Relaxed structures: RaIrPtO6

In RaIrPtO6, a fraction x of the O atoms was replaced by Se. Every composition used one cell of 9 atoms with 6 of these sites, and the atoms and the lattice relaxed.

RaIrPtSe2O4 (C2), relaxed in PBEsol (VASP):
{"group": "C2", "cell": {"a": 5.703, "b": 9.655, "c": 6.179, "beta": 99.93}, "sites": [["Ir", "2b", 0, 0.3186, 0.5], ["O", "4c", 0.1409, 0.4768, 0.6783], ["O", "4c", 0.2146, 0.1808, 0.6575], ["Pt", "2b", 0, 0.6464, 0.5], ["Ra", "2a", 0, 0.0737, 0], ["Se", "4c", 0.1975, 0.8231, 0.737]]}

RaIrPtSe4O2 (C2), relaxed in PBEsol (VASP):
{"group": "C2", "cell": {"a": 5.676, "b": 10.761, "c": 6.639, "beta": 100.13}, "sites": [["Ir", "2b", 0, 0.6532, 0.5], ["O", "4c", 0.1755, 0.1836, 0.354], ["Pt", "2b", 0, 0.3156, 0.5], ["Ra", "2a", 0, 0.0936, 0], ["Se", "4c", 0.1031, 0.4839, 0.2909], ["Se", "4c", 0.1268, 0.8013, 0.2433]]}

RaIrPtSe5O (P1), relaxed in PBEsol (VASP):
9
Lattice="5.7617 0.5692 -0.293 -2.3879 5.244 -0.2824 -0.3144 -0.5314 7.1073" pbc="T T T"
Se 1.022 1.717 1.871
Se 3.784 3.72 1.868
Se 1.353 5.168 1.877
Pt 0.146 3.53 3.339
Ir 2.997 1.877 3.366
O 1.898 3.272 4.327
Se 2.116 0.29 5.01
Se -0.831 1.967 4.995
Ra 2.812 4.868 6.005

RaIrPtSe6 (P312), relaxed in PBEsol (VASP):
{"group": "P312", "cell": {"a": 6.347, "c": 7.437}, "sites": [["Ir", "1b", 0, 0, 0.5], ["Pt", "1f", "2/3", "1/3", 0.5], ["Ra", "1c", "1/3", "2/3", 0], ["Se", "6l", 0.3309, 0.054, 0.698]]}
